Relaxed structures from a DFT study of Sn at the Σ9 (221)[1-10] symmetric tilt grain boundary in bcc Mo

They can include metastable forms and reference structures, such as a clean host or a free molecule. Learned potentials proposed many of the starting structures, and made any amorphous part.

A periodic cell (143 Mo and 1 Sn atoms), relaxed in r2SCAN with the first 21 atoms held:
144
Lattice="6.6838 6.6838 0 -6.6838 6.6838 0 0 0 25.7116" pbc="T T T"
Mo -2.228 5.874 0.525
Mo 2.228 5.874 0.525
Mo 0 12.558 0.525
Mo 0 4.36 0.55
Mo -2.228 11.044 0.55
Mo 2.228 11.044 0.55
Mo -2.228 2.847 0.97
Mo 2.228 2.847 0.97
Mo 0 9.531 0.97
Mo 0 1.44 1.784
Mo -2.228 8.124 1.784
Mo 2.228 8.124 1.784
Mo -2.228 5.255 23.908
Mo 2.228 5.255 23.908
Mo 0 11.939 23.908
Mo -4.456 6.87 24.622
Mo 0 6.87 24.622
Mo 4.456 6.87 24.622
Mo 0 1.664 24.924
Mo -2.228 8.348 24.924
Mo 2.228 8.348 24.924
Mo -4.455 6.615 2.276
Mo 0 6.615 2.274
Mo 4.455 6.615 2.273
Mo -2.227 5.051 2.835
Mo 2.228 5.052 2.836
Mo -0.001 11.735 2.835
Mo 0 3.605 3.246
Mo -2.228 10.288 3.245
Mo 2.228 10.288 3.246
Mo -4.456 8.809 3.8
Mo -0.001 8.809 3.8
Mo 4.457 8.809 3.8
Mo 0 0.656 4.361
Mo -2.228 7.34 4.362
Mo 2.226 7.34 4.36
Mo -4.456 5.838 4.866
Mo 0 5.838 4.869
Mo 4.456 5.838 4.869
Mo -2.229 4.347 5.386
Mo 2.228 4.349 5.384
Mo -0.001 11.032 5.386
Mo 0.001 2.865 5.912
Mo -2.229 9.549 5.912
Mo 2.228 9.548 5.908
Mo -4.456 8.067 6.434
Mo -0.002 8.067 6.431
Mo 4.456 8.067 6.431
Mo -2.229 6.577 6.965
Mo 2.228 6.576 6.965
Mo 0.001 13.261 6.965
Mo -4.455 5.092 7.498
Mo 0.004 5.093 7.49
Mo 4.453 5.094 7.49
Mo -2.224 3.602 7.998
Mo 2.228 3.604 8.004
Mo -0.004 10.286 7.998
Mo -0.001 2.127 8.528
Mo -2.228 8.812 8.528
Mo 2.228 8.811 8.518
Mo -4.456 7.322 9.062
Mo -0.002 7.317 9.06
Mo 4.459 7.317 9.061
Mo -2.219 5.834 9.575
Mo 2.228 5.843 9.585
Mo -0.009 12.518 9.575
Mo 0.005 4.365 10.137
Mo -2.234 11.048 10.138
Mo 2.229 11.049 10.101
Mo -2.229 2.875 10.623
Mo 2.227 2.883 10.635
Mo 0 9.559 10.623
Mo 2.228 8.121 11.038
Mo -0.003 1.456 11.053
Mo -2.223 8.139 11.053
Mo -4.455 6.544 11.677
Mo -0.003 6.524 11.729
Mo 4.459 6.525 11.73
Mo -2.196 5.053 12.058
Mo 2.228 5.053 12.074
Mo -0.032 11.738 12.057
Mo 0.033 0.784 13.378
Mo -2.153 2.249 13.392
Mo 2.228 2.312 13.405
Mo -2.261 7.466 13.379
Mo 2.228 7.496 13.389
Mo -0.077 8.931 13.392
Sn 2.227 10.578 13.501
Mo 0.029 3.808 13.857
Mo -2.258 10.493 13.858
Mo 2.227 5.224 14.648
Mo -2.177 5.223 14.693
Mo -0.053 11.907 14.691
Mo -0.007 6.738 15.139
Mo 4.463 6.739 15.139
Mo -4.457 6.728 15.161
Mo 0.013 1.615 15.699
Mo -2.242 8.299 15.7
Mo 2.227 8.304 15.718
Mo -2.226 3.057 16.14
Mo 2.227 3.062 16.129
Mo -0.003 9.74 16.139
Mo -4.457 4.549 16.677
Mo 0.017 4.547 16.679
Mo 4.439 4.548 16.679
Mo -2.217 6.014 17.241
Mo 2.227 6.03 17.218
Mo -0.014 12.698 17.241
Mo -4.457 7.52 17.74
Mo -0.009 7.519 17.744
Mo 4.463 7.519 17.743
Mo -0.004 2.328 18.255
Mo -2.227 9.012 18.255
Mo 2.227 9.009 18.267
Mo -2.223 3.813 18.789
Mo 2.227 3.808 18.794
Mo -0.006 10.497 18.789
Mo -4.457 5.295 19.297
Mo 0.007 5.299 19.306
Mo 4.447 5.298 19.306
Mo 0.001 0.106 19.842
Mo -2.231 6.791 19.841
Mo 2.227 6.792 19.84
Mo -4.456 8.274 20.361
Mo -0.002 8.274 20.366
Mo 4.458 8.274 20.365
Mo -0.002 3.085 20.881
Mo -2.227 9.769 20.881
Mo 2.227 9.77 20.878
Mo -2.231 4.563 21.391
Mo 2.227 4.56 21.397
Mo 0.001 11.247 21.392
Mo -4.457 6.063 21.946
Mo -0.001 6.064 21.942
Mo 4.455 6.064 21.942
Mo 2.228 7.541 22.45
Mo 0 0.857 22.451
Mo -2.23 7.542 22.451
Mo -2.23 2.339 23.017
Mo 2.227 2.34 23.017
Mo 0 9.023 23.019
Mo -0.003 3.825 23.499
Mo -2.228 10.509 23.499
Mo 2.228 10.509 23.497

A periodic cell (143 Mo and 1 Sn atoms), relaxed in r2SCAN with the first 21 atoms held:
144
Lattice="6.6838 6.6838 0 -6.6838 6.6838 0 0 0 25.7116" pbc="T T T"
Mo -2.228 5.874 0.525
Mo 2.228 5.874 0.525
Mo 0 12.558 0.525
Mo 0 4.36 0.55
Mo -2.228 11.044 0.55
Mo 2.228 11.044 0.55
Mo -2.228 2.847 0.97
Mo 2.228 2.847 0.97
Mo 0 9.531 0.97
Mo 0 1.44 1.784
Mo -2.228 8.124 1.784
Mo 2.228 8.124 1.784
Mo -2.228 5.255 23.908
Mo 2.228 5.255 23.908
Mo 0 11.939 23.908
Mo -4.456 6.87 24.622
Mo 0 6.87 24.622
Mo 4.456 6.87 24.622
Mo 0 1.664 24.924
Mo -2.228 8.348 24.924
Mo 2.228 8.348 24.924
Mo -4.455 6.604 2.261
Mo 0 6.602 2.273
Mo 4.456 6.603 2.273
Mo -2.229 5.036 2.84
Mo 2.228 5.032 2.834
Mo 0.001 11.72 2.84
Mo -0.003 3.586 3.247
Mo -2.226 10.27 3.246
Mo 2.228 10.271 3.249
Mo -4.455 8.783 3.803
Mo -0.002 8.784 3.8
Mo 4.459 8.785 3.8
Mo 0.003 0.627 4.364
Mo -2.231 7.31 4.364
Mo 2.228 7.31 4.364
Mo -4.455 5.806 4.877
Mo 0.005 5.807 4.874
Mo 4.451 5.808 4.874
Mo -2.225 4.312 5.38
Mo 2.227 4.305 5.378
Mo -0.003 10.995 5.38
Mo -0.005 2.828 5.923
Mo -2.222 9.511 5.923
Mo 2.229 9.509 5.906
Mo -4.456 8.024 6.433
Mo -0.005 8.023 6.432
Mo 4.461 8.024 6.432
Mo -2.22 6.529 6.965
Mo 2.229 6.531 6.981
Mo -0.007 13.212 6.965
Mo -4.455 5.046 7.486
Mo 0.014 5.046 7.49
Mo 4.445 5.046 7.49
Mo -2.236 3.547 8.02
Mo 2.229 3.547 8.014
Mo 0.008 10.23 8.018
Mo 0.024 2.073 8.509
Mo 2.228 8.742 8.504
Mo -2.249 8.757 8.51
Mo -4.455 7.243 9.069
Mo -0.009 7.242 9.073
Mo 4.466 7.242 9.074
Mo -2.187 5.802 9.569
Mo 2.229 5.789 9.608
Mo -0.039 12.486 9.569
Mo 0.036 4.29 10.151
Mo -2.262 10.971 10.151
Sn 2.229 10.983 10.331
Mo -2.136 2.748 10.597
Mo 2.228 2.81 10.643
Mo -0.089 9.432 10.599
Mo 0.024 1.379 11.011
Mo -2.25 8.063 11.011
Mo 2.229 8.082 11.032
Mo -0.02 6.439 11.847
Mo 4.479 6.441 11.844
Mo -2.191 4.941 12.057
Mo 2.23 5.015 12.09
Mo -0.034 11.623 12.056
Mo -4.455 6.352 12.328
Mo 0.002 0.879 13.362
Mo -2.24 2.361 13.434
Mo 2.228 2.427 13.448
Mo 2.23 7.532 13.381
Mo -2.23 7.564 13.363
Mo 0.012 9.044 13.434
Mo 0.001 3.896 13.827
Mo -2.231 10.579 13.828
Mo 2.228 10.573 13.947
Mo -2.228 5.315 14.623
Mo -0.002 11.999 14.623
Mo 2.227 5.305 14.654
Mo -0.003 6.791 15.144
Mo 4.458 6.791 15.144
Mo -4.457 6.824 15.164
Mo -0.002 1.674 15.7
Mo 2.226 8.347 15.709
Mo -2.228 8.356 15.702
Mo -2.219 3.123 16.111
Mo 2.228 3.128 16.119
Mo -0.011 9.808 16.11
Mo -4.456 4.601 16.659
Mo -0.003 4.603 16.673
Mo 4.457 4.603 16.673
Mo -2.231 6.071 17.232
Mo 2.227 6.073 17.235
Mo -0.001 12.755 17.231
Mo -4.457 7.572 17.747
Mo -0.003 7.57 17.743
Mo 4.457 7.571 17.742
Mo -0.002 2.376 18.258
Mo -2.23 9.061 18.258
Mo 2.227 9.059 18.255
Mo -2.232 3.858 18.784
Mo 2.227 3.86 18.785
Mo 0.002 10.541 18.783
Mo -4.458 5.337 19.305
Mo -0.002 5.338 19.305
Mo 4.455 5.338 19.305
Mo -0.002 0.142 19.839
Mo -2.228 6.826 19.84
Mo 2.227 6.829 19.841
Mo -4.456 8.307 20.364
Mo -0.001 8.306 20.363
Mo 4.456 8.306 20.363
Mo -0.001 3.114 20.877
Mo -2.228 9.799 20.877
Mo 2.227 9.797 20.878
Mo -2.229 4.586 21.393
Mo 2.227 4.587 21.393
Mo -0.001 11.27 21.393
Mo -4.457 6.082 21.941
Mo -0.001 6.083 21.941
Mo 4.455 6.083 21.941
Mo -0.001 0.874 22.452
Mo -2.229 7.558 22.452
Mo 2.227 7.558 22.452
Mo -2.228 2.352 23.015
Mo 2.228 2.353 23.015
Mo -0.001 9.036 23.015
Mo -0.001 3.834 23.497
Mo -2.229 10.517 23.498
Mo 2.226 10.517 23.497

A periodic cell (143 Mo and 1 Sn atoms), relaxed in r2SCAN with the first 21 atoms held:
144
Lattice="6.6838 6.6838 0 -6.6838 6.6838 0 0 0 25.7116" pbc="T T T"
Mo -2.228 5.874 0.525
Mo 2.228 5.874 0.525
Mo 0 12.558 0.525
Mo 0 4.36 0.55
Mo -2.228 11.044 0.55
Mo 2.228 11.044 0.55
Mo -2.228 2.847 0.97
Mo 2.228 2.847 0.97
Mo 0 9.531 0.97
Mo 0 1.44 1.784
Mo -2.228 8.124 1.784
Mo 2.228 8.124 1.784
Mo -2.228 5.255 23.908
Mo 2.228 5.255 23.908
Mo 0 11.939 23.908
Mo -4.456 6.87 24.622
Mo 0 6.87 24.622
Mo 4.456 6.87 24.622
Mo 0 1.664 24.924
Mo -2.228 8.348 24.924
Mo 2.228 8.348 24.924
Mo -4.455 6.612 2.267
Mo 0 6.615 2.269
Mo 4.454 6.613 2.268
Mo -2.228 5.051 2.835
Mo 2.228 5.051 2.835
Mo 0.001 11.733 2.835
Mo 0.001 3.606 3.243
Mo -2.226 10.287 3.24
Mo 2.227 10.287 3.241
Mo -4.457 8.809 3.797
Mo -0.001 8.806 3.797
Mo 4.457 8.809 3.798
Mo 0 0.657 4.347
Mo -2.231 7.337 4.356
Mo 2.228 7.337 4.356
Mo -4.457 5.837 4.869
Mo -0.001 5.835 4.865
Mo 4.458 5.838 4.868
Mo -2.232 4.344 5.379
Mo 2.23 4.344 5.379
Mo -0.001 11.027 5.381
Mo 0 2.863 5.913
Mo -2.232 9.544 5.908
Mo 2.231 9.543 5.907
Mo -4.463 8.064 6.426
Mo -0.001 8.059 6.425
Mo 4.46 8.064 6.426
Mo -2.231 6.571 6.966
Mo 2.231 6.57 6.966
Mo -0.001 13.257 6.962
Mo -4.455 5.087 7.493
Mo 0 5.084 7.482
Mo 4.457 5.088 7.494
Mo -2.236 3.603 8.011
Mo 2.235 3.603 8.011
Mo 0 10.274 7.977
Mo -0.001 2.136 8.528
Mo -2.243 8.798 8.507
Mo 2.242 8.798 8.506
Mo 0 7.275 9.042
Mo -4.46 7.325 9.058
Mo 4.46 7.325 9.058
Mo 0 12.55 9.526
Mo -2.23 5.833 9.581
Mo 2.228 5.833 9.581
Mo -2.209 11.043 10.127
Mo 2.206 11.043 10.128
Mo -0.001 4.356 10.164
Mo -0.001 9.438 10.52
Mo -2.243 2.898 10.63
Mo 2.241 2.897 10.63
Mo 0 1.497 11.048
Mo -2.234 8.124 11.044
Mo 2.236 8.125 11.044
Mo -4.411 6.608 11.71
Mo 4.41 6.61 11.709
Mo 0 6.49 11.754
Mo -2.259 5.038 12.094
Mo 2.257 5.038 12.094
Sn -0.001 11.575 12.116
Mo -0.001 0.787 13.352
Mo -2.219 2.316 13.422
Mo 2.217 2.316 13.421
Mo -2.209 7.468 13.384
Mo 2.207 7.467 13.383
Mo 0 8.966 13.407
Mo -0.001 3.82 13.831
Mo -2.281 10.483 13.915
Mo 2.28 10.483 13.917
Mo -2.216 5.224 14.672
Mo 2.216 5.225 14.673
Mo 0 11.919 14.741
Mo -4.436 6.747 15.132
Mo 4.435 6.748 15.133
Mo -0.001 6.752 15.153
Mo -0.001 1.62 15.677
Mo -2.23 8.31 15.705
Mo 2.228 8.31 15.705
Mo -2.218 3.062 16.126
Mo 2.216 3.062 16.126
Mo -0.001 9.75 16.148
Mo 0 4.544 16.682
Mo -4.452 4.552 16.682
Mo 4.451 4.553 16.683
Mo -2.228 6.023 17.24
Mo 2.225 6.023 17.239
Mo -0.002 12.723 17.255
Mo -4.457 7.525 17.742
Mo 0 7.524 17.749
Mo 4.456 7.526 17.742
Mo -0.002 2.333 18.262
Mo -2.232 9.019 18.263
Mo 2.229 9.02 18.264
Mo -2.228 3.819 18.79
Mo 2.227 3.818 18.79
Mo 0 10.502 18.795
Mo -4.457 5.307 19.312
Mo -0.001 5.302 19.311
Mo 4.454 5.305 19.312
Mo -0.001 0.112 19.848
Mo -2.23 6.796 19.846
Mo 2.229 6.796 19.846
Mo -4.455 8.28 20.369
Mo 0 8.279 20.367
Mo 4.455 8.28 20.368
Mo 0 3.09 20.878
Mo -2.229 9.774 20.881
Mo 2.227 9.774 20.881
Mo -2.228 4.565 21.398
Mo 2.226 4.566 21.399
Mo -0.001 11.25 21.4
Mo -4.456 6.066 21.944
Mo -0.001 6.066 21.943
Mo 4.454 6.065 21.944
Mo -0.001 0.862 22.454
Mo -2.229 7.544 22.454
Mo 2.227 7.544 22.453
Mo -2.228 2.342 23.017
Mo 2.227 2.342 23.018
Mo -0.001 9.024 23.018
Mo -0.001 3.826 23.502
Mo -2.229 10.51 23.5
Mo 2.228 10.51 23.5

A periodic cell (143 Mo and 1 Sn atoms), relaxed in r2SCAN with the first 21 atoms held:
144
Lattice="6.6838 6.6838 0 -6.6838 6.6838 0 0 0 25.7116" pbc="T T T"
Mo -2.228 5.874 0.525
Mo 2.228 5.874 0.525
Mo 0 12.558 0.525
Mo 0 4.36 0.55
Mo -2.228 11.044 0.55
Mo 2.228 11.044 0.55
Mo -2.228 2.847 0.97
Mo 2.228 2.847 0.97
Mo 0 9.531 0.97
Mo 0 1.44 1.784
Mo -2.228 8.124 1.784
Mo 2.228 8.124 1.784
Mo -2.228 5.255 23.908
Mo 2.228 5.255 23.908
Mo 0 11.939 23.908
Mo -4.456 6.87 24.622
Mo 0 6.87 24.622
Mo 4.456 6.87 24.622
Mo 0 1.664 24.924
Mo -2.228 8.348 24.924
Mo 2.228 8.348 24.924
Mo -4.456 6.61 2.276
Mo 0 6.613 2.276
Mo 4.457 6.612 2.277
Mo -2.229 5.046 2.834
Mo 2.228 5.049 2.834
Mo 0.002 11.729 2.834
Mo 0 3.601 3.249
Mo -2.227 10.284 3.249
Mo 2.228 10.282 3.248
Mo -4.455 8.804 3.795
Mo 0.001 8.802 3.802
Mo 4.457 8.802 3.802
Mo 0.001 0.649 4.365
Mo -2.228 7.333 4.365
Mo 2.228 7.331 4.363
Mo -4.455 5.831 4.875
Mo -0.002 5.828 4.869
Mo 4.458 5.829 4.869
Mo -2.229 4.337 5.385
Mo 2.228 4.338 5.386
Mo 0.001 11.021 5.386
Mo 0.003 2.853 5.915
Mo -2.23 9.537 5.915
Mo 2.229 9.539 5.919
Mo -4.456 8.053 6.433
Mo 0.005 8.057 6.435
Mo 4.45 8.057 6.436
Mo -2.223 6.562 6.967
Mo 2.228 6.559 6.965
Mo -0.003 13.245 6.967
Mo -4.455 5.073 7.493
Mo -0.004 5.084 7.494
Mo 4.462 5.084 7.494
Mo -2.221 3.586 8.009
Mo 2.228 3.594 8.008
Mo -0.005 10.27 8.009
Mo -0.009 2.117 8.514
Mo -2.218 8.801 8.515
Mo 2.229 8.794 8.536
Mo -4.455 7.321 9.034
Mo 0.01 7.299 9.072
Mo 4.447 7.298 9.072
Mo -2.237 5.823 9.58
Mo 2.229 5.812 9.584
Mo 0.011 12.507 9.579
Mo 0.012 4.335 10.141
Mo -2.239 11.018 10.14
Mo 2.229 11.003 10.126
Mo 2.228 2.85 10.628
Mo -2.228 2.854 10.639
Mo 0.001 9.539 10.637
Mo -0.031 1.45 11.014
Mo -2.195 8.135 11.015
Mo 2.23 8.124 11.06
Mo 0.018 6.477 11.749
Mo 4.442 6.474 11.75
Sn -4.455 6.533 11.91
Mo -2.133 5.003 12.09
Mo 2.229 5.025 12.067
Mo -0.09 11.686 12.091
Mo -0.024 0.797 13.381
Mo -2.226 2.307 13.416
Mo 2.227 2.354 13.437
Mo -2.203 7.48 13.382
Mo 2.229 7.464 13.384
Mo -0.003 8.989 13.416
Mo -0.006 3.837 13.821
Mo -2.227 10.52 13.819
Mo 2.226 10.479 13.879
Mo -2.254 5.222 14.681
Mo 2.226 5.233 14.655
Mo 0.023 11.906 14.68
Mo -0.004 6.737 15.136
Mo 4.459 6.738 15.136
Mo -4.457 6.774 15.169
Mo -0.009 1.623 15.705
Mo -2.222 8.307 15.705
Mo 2.226 8.318 15.691
Mo -2.222 3.066 16.122
Mo 2.227 3.08 16.106
Mo -0.009 9.749 16.122
Mo -4.457 4.553 16.687
Mo -0.002 4.555 16.669
Mo 4.456 4.555 16.669
Mo -2.225 6.025 17.238
Mo 2.227 6.026 17.231
Mo -0.006 12.709 17.238
Mo -4.457 7.526 17.736
Mo 0.002 7.526 17.74
Mo 4.451 7.527 17.74
Mo 0.002 2.338 18.253
Mo -2.233 9.022 18.253
Mo 2.226 9.019 18.252
Mo -2.229 3.82 18.788
Mo 2.227 3.822 18.781
Mo -0.002 10.504 18.788
Mo -4.457 5.304 19.308
Mo -0.001 5.305 19.306
Mo 4.454 5.305 19.306
Mo -0.002 0.115 19.84
Mo -2.229 6.799 19.84
Mo 2.227 6.797 19.841
Mo -4.457 8.28 20.366
Mo 0 8.28 20.36
Mo 4.455 8.281 20.36
Mo 0 3.091 20.879
Mo -2.231 9.775 20.878
Mo 2.228 9.773 20.879
Mo -2.229 4.566 21.396
Mo 2.228 4.568 21.394
Mo -0.002 11.249 21.396
Mo -4.457 6.067 21.941
Mo -0.001 6.067 21.941
Mo 4.455 6.067 21.941
Mo -0.003 0.86 22.452
Mo -2.228 7.544 22.452
Mo 2.227 7.545 22.451
Mo -2.229 2.342 23.018
Mo 2.227 2.342 23.017
Mo 0 9.025 23.017
Mo 0 3.827 23.498
Mo -2.229 10.51 23.498
Mo 2.225 10.511 23.5

A periodic cell (144 Mo and 1 Sn atoms), relaxed in r2SCAN with the first 21 atoms held:
145
Lattice="6.6838 6.6838 0 -6.6838 6.6838 0 0 0 25.7116" pbc="T T T"
Mo -2.228 5.874 0.525
Mo 2.228 5.874 0.525
Mo 0 12.558 0.525
Mo 0 4.36 0.55
Mo -2.228 11.044 0.55
Mo 2.228 11.044 0.55
Mo -2.228 2.847 0.97
Mo 2.228 2.847 0.97
Mo 0 9.531 0.97
Mo 0 1.44 1.784
Mo -2.228 8.124 1.784
Mo 2.228 8.124 1.784
Mo -2.228 5.255 23.908
Mo 2.228 5.255 23.908
Mo 0 11.939 23.908
Mo -4.456 6.87 24.622
Mo 0 6.87 24.622
Mo 4.456 6.87 24.622
Mo 0 1.664 24.924
Mo -2.228 8.348 24.924
Mo 2.228 8.348 24.924
Mo -4.456 6.61 2.251
Mo 0.001 6.61 2.256
Mo 4.456 6.609 2.256
Mo -2.229 5.041 2.819
Mo 2.227 5.043 2.82
Mo 0.001 11.725 2.82
Mo 0.002 3.597 3.23
Mo -2.23 10.281 3.229
Mo 2.227 10.279 3.223
Mo -4.456 8.802 3.769
Mo -0.002 8.798 3.778
Mo 4.459 8.798 3.777
Mo -0.001 0.642 4.338
Mo -2.227 7.326 4.338
Mo 2.227 7.324 4.336
Mo -4.456 5.827 4.835
Mo -0.002 5.818 4.837
Mo 4.456 5.82 4.837
Mo -2.225 4.326 5.345
Mo -0.004 11.012 5.345
Mo 2.228 4.332 5.358
Mo 0.01 2.845 5.882
Mo -2.239 9.53 5.881
Mo 2.228 9.527 5.868
Mo -4.456 8.048 6.389
Mo -0.002 8.041 6.396
Mo 4.456 8.041 6.397
Mo 2.227 6.539 6.921
Mo -2.218 6.556 6.922
Mo -0.011 13.239 6.921
Mo -4.455 5.08 7.408
Mo -0.006 5.064 7.456
Mo 4.463 5.064 7.455
Mo -2.208 3.572 7.948
Mo -0.02 10.256 7.947
Mo 2.228 3.586 7.978
Mo 2.228 8.771 8.441
Mo 0.012 2.097 8.47
Mo -2.24 8.782 8.471
Mo -4.456 7.313 8.985
Mo 0.004 7.277 9.018
Mo 4.451 7.277 9.018
Mo -2.217 5.822 9.54
Mo 2.228 5.764 9.539
Mo -0.011 12.505 9.539
Mo 2.227 11.048 9.873
Mo 0.01 4.322 10.109
Mo -2.239 11.007 10.108
Mo -2.169 2.808 10.531
Mo -0.06 9.492 10.53
Mo 2.227 2.832 10.599
Mo 2.228 7.976 10.935
Mo -0.041 1.442 11.003
Mo -2.188 8.127 11.002
Mo 0.03 6.463 11.746
Mo 4.429 6.458 11.746
Sn -4.455 6.551 11.829
Mo -2.145 4.975 12.093
Mo 2.228 5.012 12.065
Mo -0.08 11.659 12.095
Mo 2.23 10.198 12.162
Mo 0.012 0.79 13.393
Mo 2.229 2.357 13.443
Mo -2.238 7.472 13.393
Mo 2.23 7.588 13.388
Mo -2.158 2.295 13.468
Mo -0.068 8.976 13.468
Mo -0.008 3.844 13.873
Mo -2.224 10.527 13.876
Mo 2.228 10.59 14.451
Mo 2.228 5.281 14.65
Mo -2.192 5.279 14.757
Mo -0.038 11.962 14.756
Mo -4.457 6.801 15.233
Mo 0.006 6.772 15.168
Mo 4.451 6.775 15.168
Mo 0.008 1.636 15.733
Mo -2.237 8.32 15.732
Mo 2.227 8.291 15.781
Mo 2.227 3.106 16.13
Mo -2.179 3.073 16.207
Mo -0.05 9.757 16.207
Mo 0.019 4.566 16.713
Mo 4.435 4.567 16.714
Mo -4.456 4.585 16.857
Mo -2.21 6.048 17.294
Mo 2.228 6.031 17.264
Mo -0.02 12.732 17.293
Mo -0.002 7.539 17.785
Mo 4.456 7.539 17.785
Mo -4.456 7.553 17.786
Mo 0.017 2.349 18.294
Mo -2.247 9.033 18.293
Mo 2.227 9.025 18.323
Mo -2.211 3.831 18.843
Mo 2.227 3.838 18.82
Mo -0.017 10.514 18.842
Mo 0.003 5.314 19.341
Mo 4.45 5.313 19.342
Mo -4.457 5.326 19.37
Mo -0.004 0.128 19.879
Mo -2.225 6.813 19.88
Mo 2.227 6.805 19.875
Mo -4.456 8.293 20.404
Mo -0.005 8.289 20.394
Mo 4.46 8.289 20.393
Mo 0.006 3.099 20.91
Mo -2.235 9.784 20.909
Mo 2.228 9.78 20.915
Mo -2.226 4.572 21.424
Mo 2.227 4.576 21.416
Mo -0.004 11.256 21.424
Mo -4.457 6.075 21.968
Mo 0.001 6.074 21.966
Mo 4.454 6.074 21.965
Mo -0.003 0.866 22.47
Mo 2.227 7.549 22.468
Mo -2.226 7.55 22.471
Mo -2.228 2.348 23.036
Mo 2.228 2.349 23.042
Mo 0 9.031 23.038
Mo 0.001 3.83 23.516
Mo -2.23 10.514 23.515
Mo 2.227 10.511 23.518

A periodic cell (144 Mo atoms), relaxed in r2SCAN with the first 21 atoms held:
144
Lattice="6.6838 6.6838 0 -6.6838 6.6838 0 0 0 25.7116" pbc="T T T"
Mo -2.228 5.874 0.525
Mo 2.228 5.874 0.525
Mo 0 12.558 0.525
Mo 0 4.36 0.55
Mo -2.228 11.044 0.55
Mo 2.228 11.044 0.55
Mo -2.228 2.847 0.97
Mo 2.228 2.847 0.97
Mo 0 9.531 0.97
Mo 0 1.44 1.784
Mo -2.228 8.124 1.784
Mo 2.228 8.124 1.784
Mo -2.228 5.255 23.908
Mo 2.228 5.255 23.908
Mo 0 11.939 23.908
Mo -4.456 6.87 24.622
Mo 0 6.87 24.622
Mo 4.456 6.87 24.622
Mo 0 1.664 24.924
Mo -2.228 8.348 24.924
Mo 2.228 8.348 24.924
Mo -4.457 6.613 2.26
Mo 0 6.612 2.265
Mo 4.456 6.612 2.265
Mo -2.23 5.045 2.826
Mo 2.228 5.046 2.828
Mo 0.001 11.729 2.827
Mo 0.003 3.599 3.237
Mo -2.231 10.283 3.236
Mo 2.228 10.281 3.23
Mo -4.456 8.805 3.782
Mo -0.003 8.801 3.791
Mo 4.46 8.801 3.79
Mo 0.002 0.649 4.35
Mo -2.23 7.333 4.349
Mo 2.227 7.328 4.347
Mo -4.456 5.832 4.849
Mo -0.001 5.824 4.85
Mo 4.457 5.825 4.85
Mo -2.224 4.332 5.355
Mo 2.227 4.335 5.371
Mo -0.005 11.018 5.356
Mo 0.012 2.852 5.9
Mo -2.24 9.536 5.899
Mo 2.228 9.535 5.884
Mo -0.003 8.05 6.412
Mo -4.457 8.053 6.423
Mo 4.457 8.05 6.414
Mo 2.227 6.549 6.938
Mo -2.219 6.564 6.936
Mo -0.01 13.249 6.935
Mo -4.455 5.093 7.421
Mo -0.003 5.074 7.471
Mo 4.461 5.073 7.471
Mo -2.204 3.578 7.969
Mo 2.228 3.601 8.013
Mo -0.025 10.261 7.968
Mo 0.024 2.103 8.505
Mo -2.252 8.787 8.505
Mo 2.227 8.786 8.463
Mo -4.456 7.322 9.04
Mo -0.006 7.286 9.037
Mo 4.461 7.285 9.037
Mo -2.232 5.833 9.551
Mo 2.228 5.78 9.557
Mo 0.003 12.517 9.55
Mo 2.227 11.088 9.887
Mo -0.009 4.346 10.156
Mo -2.22 11.03 10.157
Mo -2.15 2.83 10.569
Mo -0.078 9.515 10.57
Mo 2.227 2.847 10.65
Mo 2.228 7.993 10.939
Mo 0.004 1.443 11.035
Mo -2.231 8.126 11.035
Mo -0.028 6.49 11.752
Mo 4.486 6.488 11.753
Mo -2.293 5.087 12.043
Mo 0.067 11.772 12.044
Mo 2.228 5.067 12.067
Mo 2.231 10.199 12.143
Mo 0.132 0.755 13.36
Mo -2.138 2.278 13.412
Mo 2.23 2.381 13.421
Mo -2.356 7.436 13.361
Mo 2.228 7.571 13.385
Mo -0.088 8.963 13.413
Mo 0.001 3.846 13.821
Mo -2.231 10.531 13.823
Mo 2.227 10.581 14.432
Mo -2.177 5.25 14.71
Mo 2.228 5.283 14.65
Mo -0.053 11.934 14.711
Mo -0.013 6.777 15.129
Mo 4.47 6.781 15.129
Mo -4.457 6.777 15.177
Mo 0.007 1.635 15.691
Mo -2.235 8.32 15.69
Mo 2.227 8.287 15.771
Mo 2.228 3.095 16.108
Mo -2.176 3.069 16.182
Mo -0.052 9.752 16.182
Mo 0.018 4.562 16.689
Mo 4.437 4.563 16.691
Mo -4.455 4.579 16.833
Mo 2.228 6.03 17.243
Mo -2.215 6.047 17.264
Mo -0.015 12.731 17.264
Mo -0.006 7.536 17.762
Mo 4.461 7.536 17.762
Mo -4.456 7.555 17.767
Mo 0.016 2.346 18.273
Mo -2.246 9.029 18.273
Mo 2.227 9.025 18.307
Mo -2.211 3.828 18.822
Mo 2.227 3.836 18.8
Mo -0.017 10.512 18.821
Mo 0.001 5.312 19.323
Mo 4.452 5.312 19.324
Mo -4.457 5.326 19.352
Mo -0.002 0.126 19.862
Mo -2.226 6.81 19.863
Mo 2.228 6.805 19.86
Mo -4.455 8.292 20.384
Mo -0.005 8.286 20.38
Mo 4.461 8.287 20.38
Mo 0.007 3.098 20.895
Mo -2.234 9.783 20.894
Mo 2.227 9.78 20.901
Mo -2.226 4.572 21.413
Mo 2.227 4.575 21.405
Mo -0.004 11.256 21.413
Mo -4.457 6.073 21.957
Mo 0.001 6.072 21.954
Mo 4.454 6.072 21.954
Mo -0.001 0.865 22.462
Mo 2.227 7.548 22.46
Mo -2.227 7.55 22.461
Mo -2.228 2.345 23.027
Mo 2.229 2.348 23.032
Mo -0.001 9.029 23.029
Mo 0 3.829 23.508
Mo -2.23 10.514 23.507
Mo 2.227 10.511 23.509
